Relaxed point defects in MgRuSb (F-43m)

Each is one defect in a periodic cell, named by the atoms that it adds and removes. Nearby atoms may have rearranged, and its site needn't be the most stable one. Unless it was free, the lattice is the bulk crystal's, which may come from another functional.

One Ru vacancy (Mg16Ru15Sb16), relaxed in r2SCAN+rVV10:
47
Lattice="-6.1778 6.1778 -6.1778 6.1778 6.1778 -6.1778 6.1778 -6.1778 -6.1778" pbc="T T T"
Ru 4.743 4.743 -16.697
Mg 3.049 3.049 -15.359
Ru 7.43 4.743 -14.01
Ru 4.743 7.43 -14.01
Sb 9.079 3.195 -12.462
Sb 3.195 9.079 -12.462
Sb 3.168 3.168 -12.435
Mg 9.353 0.04 -12.316
Mg 6.092 3.049 -12.316
Mg 3.049 6.092 -12.316
Mg 0.04 9.353 -12.316
Sb 6.072 6.072 -12.168
Mg 2.727 0.362 -11.993
Mg 0.362 2.727 -11.993
Ru 7.722 1.544 -10.811
Ru 1.544 7.722 -10.811
Ru 4.524 4.524 -10.519
Mg 0.362 0.362 -9.629
Mg 2.727 2.727 -9.629
Mg 3.049 -3.003 -9.307
Mg 6.092 0.04 -9.307
Mg -3.003 3.049 -9.307
Mg 0.04 6.092 -9.307
Sb 3.168 -0.079 -9.188
Sb 9.079 -0.106 -9.161
Sb -0.079 3.168 -9.188
Sb 6.366 3.195 -9.161
Sb 3.195 6.366 -9.161
Sb -0.106 9.079 -9.161
Ru 4.524 1.837 -7.832
Ru 1.837 4.524 -7.832
Ru 4.743 -4.341 -7.613
Ru 7.43 -1.654 -7.613
Ru -4.341 4.743 -7.613
Ru -1.654 7.43 -7.613
Mg 3.049 0.04 -6.264
Sb 6.072 0.188 -6.284
Mg 0.04 3.049 -6.264
Sb 0.188 6.072 -6.284
Sb 6.099 6.099 -6.257
Sb 3.195 3.195 -5.99
Ru 4.743 -1.654 -4.926
Ru -1.654 4.743 -4.926
Ru 1.544 1.544 -4.633
Sb 3.195 -0.106 -3.277
Sb -0.106 3.195 -3.277
Mg 0.04 0.04 -3.003
